Relaxed structures from a DFT study of Ni on S's site in free-standing monolayer 2H-MoS2

They can include metastable forms and reference structures, such as a clean host or a free molecule. Learned potentials proposed many of the starting structures, and made any amorphous part.

A slab (Mo36NiS71, net moment 2 μB), relaxed in HSE06:
108
Lattice="18.902 0 0 -9.451 16.3696 0 0 0 19" pbc="T T F"
S 0 1.824 7.783
S 3.185 1.815 7.794
S 15.719 1.816 7.795
S -1.585 4.567 7.807
S 1.585 4.569 7.805
S -7.888 15.454 7.826
S 7.888 15.454 7.826
S 6.311 1.821 7.865
S 9.451 1.821 7.878
S 12.591 1.821 7.865
S 7.88 4.55 7.881
S 11.023 4.55 7.881
S 4.735 4.551 7.864
S 14.168 4.551 7.864
S -3.158 7.279 7.868
S 0 7.285 7.857
S 3.158 7.279 7.867
S 6.305 7.279 7.884
S 9.451 7.279 7.89
S 12.597 7.279 7.884
S -4.731 10.005 7.884
S -1.578 10.006 7.874
S 1.578 10.006 7.874
S 4.731 10.005 7.883
S 7.879 10.006 7.889
S 11.024 10.006 7.889
S -6.308 12.732 7.876
S -3.151 12.728 7.874
S 0 12.73 7.875
S 3.151 12.728 7.874
S 6.308 12.732 7.876
S 9.451 12.732 7.879
S -4.717 15.452 7.856
S -1.571 15.458 7.871
S 1.572 15.458 7.87
S 4.717 15.453 7.856
Mo 0 0.041 9.345
Mo 1.6 2.707 9.295
Mo 17.303 2.705 9.298
Mo 3.137 0.011 9.373
Mo 6.299 0.002 9.411
Mo 9.451 -0.001 9.421
Mo 12.603 0.002 9.411
Mo 15.765 0.011 9.374
Mo 4.719 2.722 9.398
Mo 7.874 2.728 9.425
Mo 11.028 2.728 9.425
Mo 14.183 2.722 9.399
Mo -3.146 5.447 9.398
Mo 0 5.438 9.371
Mo 3.146 5.447 9.397
Mo 6.3 5.455 9.425
Mo 9.451 5.457 9.433
Mo 12.602 5.455 9.425
Mo -4.724 8.183 9.428
Mo -1.576 8.18 9.413
Mo 1.576 8.18 9.413
Mo 4.725 8.183 9.428
Mo 7.876 8.187 9.437
Mo 11.026 8.187 9.437
Mo -6.304 10.92 9.432
Mo -3.151 10.913 9.426
Mo 0 10.91 9.422
Mo 3.151 10.913 9.425
Mo 6.304 10.92 9.432
Mo 9.451 10.92 9.435
Mo -4.729 13.644 9.416
Mo -1.576 13.641 9.421
Mo 1.577 13.641 9.421
Mo 4.729 13.644 9.415
Mo -7.883 13.66 9.416
Mo 7.883 13.66 9.416
S 3.092 1.81 10.926
S 15.809 1.81 10.926
S -1.544 4.476 10.906
S 1.545 4.476 10.905
S 0 7.246 10.942
S -7.901 15.533 10.928
S -4.746 15.474 10.943
S 4.746 15.474 10.943
S 7.901 15.532 10.928
S 6.285 1.817 10.961
S 9.451 1.816 10.971
S 12.617 1.817 10.96
S 4.711 4.536 10.953
S 7.871 4.544 10.976
S 11.031 4.543 10.976
S 14.191 4.536 10.954
S -3.14 7.256 10.961
S 3.14 7.256 10.961
S 6.296 7.271 10.978
S 9.451 7.275 10.984
S 12.607 7.271 10.978
S -4.724 10.004 10.976
S -1.574 9.995 10.968
S 1.574 9.995 10.968
S 4.724 10.004 10.975
S 7.875 10.01 10.983
S 11.027 10.01 10.983
S -3.154 12.737 10.968
S 0 12.732 10.968
S 3.155 12.737 10.968
S -6.307 12.752 10.969
S 6.307 12.752 10.969
S 9.451 12.752 10.972
S -1.581 15.462 10.965
S 1.581 15.462 10.965
Ni 0.006 1.872 11.217

A slab (Mo36NiS71), relaxed in HSE06:
108
Lattice="18.902 0 0 -9.451 16.3696 0 0 0 19" pbc="T T F"
S 0 1.821 7.84
S 3.17 1.822 7.852
S 6.306 1.823 7.913
S 9.451 1.822 7.925
S 12.596 1.822 7.913
S 15.732 1.821 7.851
S 7.878 4.549 7.927
S 11.024 4.549 7.927
S -1.586 4.563 7.854
S 1.586 4.562 7.855
S 4.731 4.551 7.913
S 14.171 4.551 7.912
S -3.156 7.278 7.915
S 0 7.285 7.903
S 3.156 7.278 7.915
S 6.303 7.277 7.928
S 9.451 7.276 7.933
S 12.599 7.277 7.928
S -4.728 10.003 7.926
S -1.577 10.006 7.919
S 1.577 10.006 7.919
S 4.728 10.003 7.926
S 7.877 10.002 7.928
S 11.026 10.002 7.928
S -6.302 12.727 7.914
S -3.149 12.729 7.918
S 0 12.731 7.92
S 3.15 12.729 7.918
S 6.303 12.727 7.915
S 9.451 12.727 7.914
S -7.872 15.445 7.855
S 7.872 15.446 7.856
S -4.717 15.455 7.901
S -1.572 15.46 7.917
S 1.572 15.46 7.918
S 4.718 15.455 7.902
Mo 0.001 0.009 9.368
Mo 3.134 0.01 9.418
Mo 15.769 0.01 9.418
Mo 1.576 2.723 9.363
Mo 4.715 2.726 9.448
Mo 14.187 2.726 9.448
Mo 17.325 2.725 9.362
Mo -3.142 5.448 9.448
Mo 0 5.437 9.42
Mo 3.143 5.447 9.449
Mo -7.88 13.654 9.45
Mo 7.881 13.655 9.45
Mo 6.298 0.003 9.457
Mo 9.451 0 9.468
Mo 12.605 0.003 9.458
Mo 7.873 2.728 9.471
Mo 11.03 2.728 9.471
Mo 6.298 5.455 9.472
Mo 9.451 5.456 9.478
Mo 12.604 5.455 9.471
Mo -4.724 8.182 9.472
Mo -1.576 8.181 9.459
Mo 1.576 8.18 9.46
Mo 4.724 8.182 9.473
Mo 7.875 8.186 9.479
Mo 11.027 8.186 9.479
Mo -6.302 10.917 9.472
Mo -3.15 10.913 9.469
Mo 0 10.911 9.467
Mo 3.151 10.913 9.47
Mo 6.303 10.917 9.473
Mo 9.451 10.917 9.472
Mo -4.729 13.644 9.458
Mo -1.576 13.642 9.466
Mo 1.577 13.642 9.467
Mo 4.73 13.644 9.459
S 3.084 1.815 10.964
S 6.282 1.818 11.007
S 9.451 1.818 11.018
S 12.62 1.818 11.007
S 15.819 1.816 10.964
S -1.539 4.486 10.964
S 1.539 4.486 10.964
S 4.711 4.538 11.004
S 7.871 4.544 11.022
S 11.031 4.544 11.022
S 14.192 4.538 11.003
S 0 7.248 10.99
S -3.14 7.259 11.008
S 3.141 7.259 11.009
S 6.296 7.273 11.023
S 9.451 7.276 11.027
S 12.606 7.273 11.022
S -4.724 10.005 11.019
S -1.574 9.997 11.013
S 1.574 9.997 11.013
S 4.725 10.005 11.019
S 7.876 10.01 11.023
S 11.026 10.01 11.023
S -6.309 12.75 11.008
S -3.156 12.737 11.012
S 0 12.732 11.013
S 3.156 12.737 11.013
S 6.31 12.75 11.009
S 9.451 12.75 11.005
S -7.906 15.524 10.965
S -4.748 15.474 10.987
S -1.582 15.463 11.011
S 1.582 15.463 11.012
S 4.749 15.474 10.988
S 7.908 15.525 10.965
Ni -0.001 1.813 11.16

A slab (Mo36NiS71, charge +2), relaxed in HSE06:
108
Lattice="18.902 0 0 -9.451 16.3696 0 0 0 19" pbc="T T F"
S -0.004 1.816 7.865
S 3.162 1.832 7.886
S 6.308 1.822 7.942
S 12.599 1.829 7.943
S 15.745 1.821 7.884
S 1.593 4.549 7.886
S 4.726 4.546 7.943
S 14.167 4.547 7.94
S -1.585 4.564 7.881
S -3.151 7.274 7.941
S -0.003 7.282 7.928
S 3.157 7.28 7.943
S -1.576 10.011 7.944
S 1.584 10.003 7.945
S -6.302 12.731 7.941
S -3.143 12.726 7.943
S -0.003 12.729 7.946
S 3.151 12.734 7.945
S 6.309 12.724 7.942
S 9.446 12.723 7.939
S -7.865 15.442 7.88
S -4.72 15.453 7.927
S -1.571 15.467 7.945
S 1.578 15.459 7.945
S 4.713 15.452 7.929
S 7.874 15.452 7.883
S 9.446 1.82 7.953
S 11.029 4.546 7.956
S 7.877 4.554 7.956
S 6.307 7.272 7.956
S 9.446 7.272 7.96
S 12.598 7.281 7.955
S -4.732 9.999 7.951
S 4.724 9.998 7.953
S 7.876 10.005 7.955
S 11.03 9.998 7.954
Mo 0.017 0.003 9.393
Mo 3.133 0.021 9.445
Mo 15.759 0.004 9.447
Mo -1.563 2.74 9.394
Mo 1.552 2.714 9.402
Mo 0.011 5.43 9.446
Mo 12.607 0.014 9.486
Mo 4.721 2.719 9.479
Mo 7.872 2.738 9.501
Mo 11.021 2.723 9.5
Mo 14.203 2.72 9.476
Mo 6.289 5.449 9.502
Mo 15.749 5.44 9.476
Mo 3.141 5.456 9.479
Mo 9.46 5.451 9.507
Mo 12.605 5.465 9.5
Mo -4.714 8.176 9.499
Mo -1.574 8.191 9.485
Mo 1.567 8.174 9.486
Mo 4.732 8.176 9.501
Mo 7.876 8.194 9.507
Mo 11.017 8.179 9.506
Mo -6.301 10.926 9.498
Mo -3.16 10.907 9.495
Mo 0.01 10.906 9.493
Mo 3.153 10.923 9.497
Mo 6.293 10.911 9.5
Mo 9.461 10.911 9.499
Mo -4.719 13.638 9.484
Mo 1.568 13.637 9.493
Mo 4.741 13.638 9.486
Mo 11.011 13.647 9.475
Mo -1.575 13.653 9.492
Mo 7.883 13.667 9.476
Mo -3.163 16.367 9.485
Mo 0.01 16.365 9.496
S 3.076 1.818 10.993
S 6.286 1.814 11.037
S 9.447 1.814 11.047
S 12.623 1.824 11.035
S 15.835 1.813 10.991
S -1.535 4.493 10.991
S 1.539 4.481 10.993
S 4.705 4.535 11.033
S 14.188 4.535 11.033
S -0.004 7.245 11.016
S -3.135 7.257 11.034
S 3.139 7.264 11.037
S 12.607 7.278 11.05
S -4.728 10.002 11.045
S -1.573 10.002 11.038
S 1.579 9.994 11.039
S 4.72 10.001 11.047
S 11.032 10.007 11.049
S -3.15 12.734 11.038
S -0.004 12.729 11.04
S 3.157 12.742 11.04
S 6.317 12.747 11.035
S 9.447 12.746 11.032
S -6.309 12.754 11.033
S -7.901 15.52 10.99
S -4.753 15.47 11.015
S -1.581 15.468 11.039
S 1.588 15.46 11.04
S 4.745 15.471 11.017
S 7.913 15.534 10.99
Ni -0.027 1.801 11.135
S 7.871 4.549 11.052
S 11.036 4.542 11.051
S 6.3 7.27 11.052
S 9.447 7.272 11.056
S 7.876 10.015 11.05

A slab (Mo36NiS71, charge -1, net moment 1 μB), relaxed in r2SCAN+rVV10:
108
Lattice="19.0338 0 0 -9.5169 16.4837 0 0 0 19" pbc="T T F"
S 0.001 1.842 7.894
S 3.224 1.819 7.893
S 15.811 1.819 7.892
S -1.594 4.601 7.912
S 1.596 4.602 7.913
S -7.925 15.561 7.921
S 7.926 15.561 7.922
S 6.365 1.827 7.966
S 9.517 1.829 7.982
S 12.67 1.827 7.966
S 4.769 4.584 7.968
S 7.935 4.582 7.987
S 11.099 4.582 7.987
S 14.266 4.584 7.967
S -3.177 7.33 7.978
S 0.001 7.334 7.968
S 3.179 7.33 7.979
S 6.348 7.333 7.994
S 9.517 7.333 7.999
S 12.686 7.333 7.993
S -4.761 10.075 7.995
S -1.586 10.073 7.987
S 1.588 10.073 7.988
S 4.762 10.075 7.996
S 7.933 10.08 7.999
S 11.102 10.08 7.999
S -6.346 12.82 7.983
S -3.168 12.812 7.984
S 0.001 12.813 7.986
S 3.169 12.812 7.985
S 6.347 12.82 7.984
S 9.517 12.826 7.986
S -4.739 15.554 7.958
S -1.578 15.558 7.977
S 1.579 15.558 7.977
S 4.74 15.554 7.958
Mo 0.001 0.03 9.45
Mo 1.633 2.725 9.408
Mo 17.401 2.725 9.408
Mo 3.177 0.01 9.485
Mo 15.858 0.01 9.484
Mo 4.764 2.736 9.503
Mo 7.933 2.744 9.537
Mo 11.102 2.744 9.536
Mo 14.27 2.736 9.503
Mo -3.166 5.483 9.511
Mo 0.001 5.478 9.491
Mo 3.167 5.483 9.512
Mo 6.345 5.493 9.538
Mo 9.517 5.495 9.547
Mo 12.69 5.493 9.537
Mo -4.756 8.24 9.546
Mo -1.584 8.236 9.533
Mo 1.586 8.236 9.534
Mo 4.757 8.24 9.547
Mo -6.345 10.998 9.55
Mo -3.17 10.987 9.546
Mo 0.001 10.984 9.544
Mo 3.171 10.988 9.547
Mo -4.755 13.737 9.531
Mo -1.584 13.732 9.539
Mo 1.586 13.732 9.539
Mo 4.756 13.737 9.532
Mo -7.931 13.76 9.525
Mo 7.933 13.76 9.526
Mo -3.166 16.481 9.523
Mo 0.001 16.479 9.536
Mo 3.167 16.481 9.523
Mo 7.931 8.247 9.554
Mo 11.104 8.247 9.553
Mo 6.346 10.998 9.55
Mo 9.517 11.002 9.551
S 3.124 1.824 11.039
S 15.911 1.825 11.039
S -1.555 4.492 11.027
S 1.556 4.491 11.027
S -7.955 15.653 11.045
S 7.957 15.654 11.045
S 6.333 1.827 11.08
S 9.518 1.826 11.092
S 12.702 1.827 11.079
Ni -0.002 1.87 11.074
S 4.745 4.561 11.071
S 7.927 4.573 11.096
S 11.108 4.573 11.096
S 14.29 4.561 11.07
S -3.16 7.302 11.087
S 0 7.292 11.072
S 3.161 7.302 11.088
S 6.34 7.32 11.102
S 9.518 7.327 11.107
S 12.695 7.32 11.101
S -4.756 10.074 11.102
S -1.584 10.062 11.097
S 1.585 10.062 11.098
S 4.757 10.074 11.103
S 7.932 10.085 11.108
S 11.104 10.085 11.107
S -6.351 12.846 11.091
S -3.174 12.824 11.095
S 0 12.818 11.097
S 3.175 12.824 11.096
S 6.352 12.847 11.092
S 9.518 12.855 11.089
S -4.771 15.58 11.066
S -1.589 15.567 11.089
S 1.591 15.568 11.09
S 4.772 15.581 11.066

A slab (Mo36NiS71, charge -1, net moment 3 μB), relaxed in r2SCAN+rVV10:
108
Lattice="19.0338 0 0 -9.5169 16.4837 0 0 0 19" pbc="T T F"
S 0.001 1.838 7.867
S 3.215 1.818 7.876
S 6.359 1.83 7.943
S 12.676 1.83 7.943
S 15.821 1.818 7.876
S -1.591 4.611 7.885
S 1.592 4.612 7.885
S 4.766 4.584 7.943
S 14.269 4.584 7.943
S -3.176 7.335 7.95
S 0 7.339 7.942
S 3.176 7.335 7.949
S -6.339 12.813 7.948
S 6.339 12.813 7.948
S 9.518 12.819 7.947
S -7.898 15.547 7.881
S 7.898 15.546 7.88
S -4.734 15.555 7.931
S 4.735 15.555 7.931
S 9.518 1.831 7.958
S 7.934 4.581 7.96
S 11.101 4.581 7.961
S 6.347 7.331 7.963
S 9.518 7.329 7.969
S 12.688 7.33 7.964
S -4.758 10.073 7.964
S -1.586 10.076 7.958
S 1.586 10.076 7.958
S 4.759 10.073 7.964
S 7.931 10.075 7.965
S 11.104 10.075 7.965
S -3.165 12.813 7.955
S 0 12.816 7.958
S 3.166 12.813 7.955
S -1.577 15.562 7.952
S 1.578 15.561 7.952
Mo 1.621 2.749 9.386
Mo 17.415 2.749 9.387
Mo 9.516 16.471 9.377
Mo 3.18 0.004 9.457
Mo 15.855 0.004 9.457
Mo 4.757 2.739 9.481
Mo 7.931 2.745 9.511
Mo 11.104 2.745 9.511
Mo 14.278 2.739 9.481
Mo -3.163 5.491 9.486
Mo 0 5.483 9.467
Mo 3.164 5.491 9.485
Mo 6.343 5.494 9.51
Mo 9.517 5.495 9.52
Mo 12.692 5.494 9.511
Mo -4.755 8.241 9.517
Mo -1.585 8.241 9.507
Mo 1.586 8.241 9.506
Mo 4.756 8.241 9.517
Mo 7.93 8.245 9.522
Mo 11.104 8.245 9.522
Mo -6.343 10.994 9.517
Mo -3.169 10.988 9.517
Mo 0 10.987 9.516
Mo 3.17 10.988 9.517
Mo 6.344 10.994 9.517
Mo 9.517 10.997 9.514
Mo -4.753 13.735 9.501
Mo -1.584 13.734 9.512
Mo 1.585 13.734 9.512
Mo 4.754 13.735 9.501
Mo -7.926 13.752 9.485
Mo 7.926 13.751 9.485
Mo -3.166 16.481 9.498
Mo 0.001 16.48 9.511
Mo 3.167 16.481 9.498
S 3.117 1.828 11.011
S 15.918 1.827 11.011
S -1.556 4.513 11.013
S 1.558 4.513 11.012
S 4.742 4.566 11.044
S 14.293 4.566 11.045
S 0 7.3 11.045
S 9.517 12.852 11.047
S -7.956 15.641 11.006
S -4.769 15.578 11.038
S 4.77 15.578 11.038
S 7.957 15.639 11.005
Ni 0.004 1.803 11.133
S 6.33 1.828 11.054
S 9.517 1.829 11.067
S 12.705 1.828 11.054
S 7.925 4.575 11.069
S 11.109 4.575 11.07
S -3.161 7.308 11.061
S 3.162 7.308 11.06
S 6.34 7.322 11.072
S 9.517 7.327 11.077
S 12.695 7.322 11.072
S -4.757 10.075 11.073
S -1.584 10.066 11.07
S 1.585 10.066 11.07
S 4.757 10.074 11.072
S 7.932 10.084 11.073
S 11.103 10.084 11.074
S -6.351 12.842 11.058
S -3.174 12.824 11.067
S 0 12.819 11.07
S 3.175 12.824 11.067
S 6.351 12.842 11.058
S -1.589 15.568 11.064
S 1.59 15.568 11.064

A slab (Mo36NiS71, charge -1, net moment 1 μB), relaxed in HSE06:
108
Lattice="18.902 0 0 -9.451 16.3696 0 0 0 19" pbc="T T F"
S 0 1.828 7.875
S 3.2 1.805 7.868
S 6.318 1.815 7.937
S 12.583 1.815 7.936
S 15.702 1.805 7.868
S -1.582 4.574 7.884
S 1.582 4.573 7.885
S 4.734 4.551 7.937
S 14.168 4.551 7.937
S -3.155 7.281 7.944
S 0 7.283 7.936
S 3.155 7.28 7.944
S -6.3 12.73 7.947
S -3.146 12.725 7.95
S 3.146 12.725 7.95
S 6.3 12.73 7.947
S 9.451 12.736 7.948
S -7.863 15.45 7.885
S -4.706 15.448 7.927
S 4.707 15.448 7.927
S -1.568 15.453 7.946
S 1.568 15.452 7.945
S 7.863 15.45 7.885
S 9.451 1.816 7.951
S 7.88 4.549 7.954
S 11.022 4.549 7.954
S 6.303 7.28 7.958
S 9.451 7.28 7.963
S 12.599 7.28 7.958
S -4.727 10.005 7.959
S -1.576 10.004 7.952
S 1.576 10.004 7.952
S 4.728 10.004 7.959
S 7.877 10.008 7.961
S 11.025 10.008 7.961
S 0 12.726 7.952
Mo 0.001 0.011 9.398
Mo 3.155 0.009 9.446
Mo 15.747 0.009 9.446
Mo 1.622 2.711 9.376
Mo 17.28 2.713 9.375
Mo 4.73 2.718 9.468
Mo 7.877 2.725 9.497
Mo 11.025 2.725 9.497
Mo 14.172 2.718 9.467
Mo -3.146 5.449 9.471
Mo 0 5.442 9.453
Mo 3.146 5.449 9.472
Mo 6.301 5.455 9.497
Mo 9.451 5.457 9.505
Mo 12.601 5.455 9.497
Mo -4.723 8.183 9.503
Mo -1.575 8.181 9.492
Mo 1.575 8.181 9.492
Mo 4.724 8.183 9.503
Mo 7.876 8.189 9.509
Mo 11.027 8.189 9.509
Mo -6.301 10.92 9.505
Mo -3.149 10.912 9.503
Mo 0 10.909 9.501
Mo 3.149 10.912 9.503
Mo 6.302 10.92 9.505
Mo 9.451 10.923 9.504
Mo -4.722 13.641 9.489
Mo -1.574 13.638 9.498
Mo 1.574 13.638 9.498
Mo 4.723 13.641 9.489
Mo -7.876 13.661 9.48
Mo 7.876 13.661 9.48
Mo -3.144 16.367 9.484
Mo 0 16.365 9.497
Mo 3.145 16.367 9.484
S 3.106 1.81 10.997
S 6.289 1.814 11.033
S 9.451 1.814 11.045
S 12.613 1.814 11.033
S 15.796 1.811 10.996
S -1.55 4.472 10.984
S 1.55 4.472 10.985
S 4.712 4.533 11.024
S 7.872 4.543 11.047
S 11.031 4.543 11.047
S 14.19 4.533 11.023
S 0 7.246 11.023
S -3.14 7.255 11.037
S 3.141 7.255 11.038
S -1.574 9.994 11.047
S 1.574 9.994 11.047
S -3.153 12.735 11.045
S 0 12.729 11.047
S 3.153 12.735 11.045
S -6.307 12.754 11.039
S 6.308 12.755 11.039
S 9.451 12.762 11.034
S -7.9 15.535 10.993
S -4.738 15.471 11.017
S -1.578 15.459 11.042
S 1.579 15.459 11.042
S 4.739 15.471 11.017
S 7.901 15.535 10.993
Ni -0.001 1.883 11.132
S 6.296 7.271 11.05
S 9.451 7.276 11.055
S 12.606 7.271 11.05
S -4.724 10.005 11.05
S 4.725 10.005 11.051
S 7.876 10.014 11.054
S 11.026 10.014 11.054

A slab (Mo36NiS71, charge -1, net moment 3 μB), relaxed in HSE06:
108
Lattice="18.902 0 0 -9.451 16.3696 0 0 0 19" pbc="T T F"
S 0 1.821 7.821
S 3.188 1.805 7.829
S 15.714 1.806 7.829
S -1.582 4.582 7.832
S 1.582 4.582 7.832
S -7.846 15.438 7.833
S 7.848 15.438 7.833
S 6.313 1.817 7.893
S 9.451 1.818 7.907
S 12.589 1.817 7.893
S 7.878 4.548 7.908
S 11.024 4.548 7.908
S 4.731 4.551 7.892
S 14.17 4.551 7.891
S -3.154 7.285 7.895
S 0 7.29 7.888
S 3.154 7.285 7.895
S 6.302 7.278 7.91
S 9.451 7.277 7.915
S 12.6 7.278 7.91
S -4.725 10.004 7.91
S -1.575 10.008 7.904
S 1.576 10.008 7.904
S 4.726 10.004 7.91
S 7.875 10.004 7.911
S 11.027 10.004 7.911
S -6.295 12.724 7.896
S -3.144 12.726 7.903
S 0 12.729 7.906
S 3.145 12.727 7.903
S 6.296 12.724 7.896
S 9.451 12.729 7.895
S -4.706 15.449 7.884
S 4.707 15.449 7.883
S -1.568 15.455 7.901
S 1.568 15.455 7.901
Mo 1.602 2.736 9.327
Mo 17.3 2.736 9.328
Mo 9.451 16.352 9.326
Mo 3.153 0.003 9.403
Mo 15.751 0.002 9.402
Mo 4.723 2.721 9.424
Mo 14.18 2.721 9.423
Mo -0.001 5.448 9.405
Mo -3.143 5.455 9.424
Mo 3.142 5.455 9.425
Mo 12.603 5.455 9.45
Mo -1.575 8.185 9.443
Mo 1.575 8.186 9.443
Mo -4.721 13.639 9.442
Mo 4.723 13.64 9.442
Mo -7.871 13.652 9.427
Mo 7.872 13.652 9.427
Mo -3.146 16.367 9.441
Mo 3.146 16.367 9.44
Mo 7.875 2.726 9.452
Mo 11.028 2.726 9.452
Mo 6.299 5.455 9.45
Mo 9.451 5.456 9.459
Mo -4.722 8.184 9.454
Mo 4.723 8.184 9.455
Mo 7.875 8.187 9.46
Mo 11.027 8.187 9.46
Mo -6.3 10.917 9.455
Mo -3.148 10.913 9.455
Mo 0 10.912 9.454
Mo 3.149 10.913 9.455
Mo 6.3 10.917 9.455
Mo 9.451 10.918 9.453
Mo -1.574 13.639 9.452
Mo 1.574 13.64 9.452
Mo 0 16.367 9.452
S 3.092 1.818 10.945
S 15.81 1.817 10.945
S -1.548 4.491 10.945
S 1.546 4.49 10.945
S -7.902 15.52 10.945
S 7.903 15.519 10.944
S 6.284 1.816 10.988
S 9.451 1.817 11
S 12.618 1.816 10.987
S 4.708 4.536 10.977
S 7.87 4.544 11.001
S 11.032 4.544 11.001
S 14.194 4.536 10.977
S -3.14 7.259 10.99
S 0 7.253 10.974
S 3.14 7.26 10.99
S 6.295 7.271 11.002
S 9.451 7.276 11.007
S 12.607 7.271 11.002
S -4.724 10.004 11.002
S -1.573 9.997 10.999
S 1.574 9.997 10.999
S 4.724 10.004 11.002
S 7.876 10.012 11.004
S 11.026 10.012 11.004
S -6.307 12.75 10.99
S -3.153 12.734 10.999
S 0 12.731 11.001
S 3.154 12.735 10.999
S 6.307 12.75 10.99
S 9.451 12.756 10.98
S -4.738 15.469 10.973
S -1.579 15.46 10.997
S 1.579 15.461 10.997
S 4.739 15.47 10.972
Ni 0.002 1.799 11.179

A slab (Mo36NiS71, charge -1, net moment 1 μB), relaxed in HSE06:
108
Lattice="18.902 0 0 -9.451 16.3696 0 0 0 19" pbc="T T F"
S 0 1.827 7.875
S 3.199 1.805 7.868
S 6.318 1.815 7.936
S 12.583 1.815 7.936
S 15.701 1.805 7.867
S -1.582 4.575 7.883
S 1.582 4.571 7.885
S 4.734 4.551 7.937
S 14.167 4.551 7.936
S -3.155 7.281 7.943
S 0 7.283 7.935
S 3.155 7.28 7.945
S -6.3 12.729 7.946
S -3.145 12.724 7.949
S 6.3 12.73 7.947
S 9.451 12.735 7.948
S -7.862 15.449 7.885
S -4.706 15.447 7.927
S 4.708 15.448 7.928
S -1.567 15.452 7.945
S 1.568 15.452 7.945
S 7.864 15.45 7.887
S 9.451 1.816 7.95
S 7.879 4.549 7.954
S 11.022 4.549 7.953
S 6.303 7.28 7.958
S 9.451 7.28 7.963
S 12.598 7.281 7.957
S -4.727 10.005 7.959
S -1.575 10.004 7.952
S 1.576 10.004 7.953
S 4.728 10.004 7.96
S 7.877 10.008 7.962
S 11.025 10.008 7.961
S 0.001 12.726 7.952
S 3.146 12.724 7.95
Mo 0.003 0.011 9.399
Mo 3.155 0.008 9.446
Mo 15.748 0.009 9.446
Mo 1.62 2.709 9.377
Mo 17.28 2.714 9.373
Mo 4.73 2.718 9.467
Mo 7.877 2.725 9.497
Mo 11.025 2.725 9.496
Mo 14.172 2.719 9.466
Mo -3.146 5.45 9.47
Mo 0 5.442 9.453
Mo 3.145 5.448 9.472
Mo 6.301 5.455 9.497
Mo 9.451 5.457 9.505
Mo 12.601 5.455 9.496
Mo -4.724 8.183 9.502
Mo -1.575 8.181 9.491
Mo 1.575 8.18 9.492
Mo 4.724 8.183 9.504
Mo 7.875 8.189 9.509
Mo 11.027 8.189 9.509
Mo -6.301 10.92 9.505
Mo -3.148 10.912 9.502
Mo 0 10.909 9.501
Mo 3.149 10.912 9.503
Mo 6.302 10.92 9.505
Mo 9.451 10.923 9.505
Mo -4.722 13.641 9.489
Mo -1.574 13.638 9.498
Mo 1.574 13.638 9.498
Mo 4.723 13.641 9.49
Mo -7.875 13.66 9.48
Mo 7.876 13.661 9.481
Mo -3.144 16.366 9.484
Mo 0 16.365 9.496
Mo 3.145 16.367 9.484
S 3.106 1.81 10.997
S 6.289 1.814 11.033
S 9.451 1.814 11.044
S 12.613 1.815 11.032
S 15.797 1.813 10.996
S -1.551 4.473 10.983
S 1.549 4.471 10.984
S 4.712 4.532 11.024
S 7.871 4.542 11.047
S 11.031 4.543 11.047
S 14.19 4.533 11.022
S 0 7.246 11.022
S -3.141 7.255 11.037
S 3.14 7.254 11.038
S 12.606 7.271 11.05
S -1.574 9.994 11.046
S 1.574 9.994 11.047
S -3.152 12.734 11.045
S 0 12.729 11.047
S 3.153 12.735 11.045
S -6.307 12.754 11.039
S 6.308 12.754 11.04
S 9.452 12.762 11.035
S -7.898 15.534 10.994
S -4.738 15.47 11.017
S -1.578 15.459 11.041
S 1.579 15.459 11.042
S 4.739 15.471 11.018
S 7.902 15.535 10.993
Ni -0.002 1.874 11.133
S 6.296 7.271 11.051
S 9.451 7.276 11.055
S -4.724 10.004 11.05
S 4.725 10.004 11.051
S 7.876 10.014 11.054
S 11.026 10.014 11.054
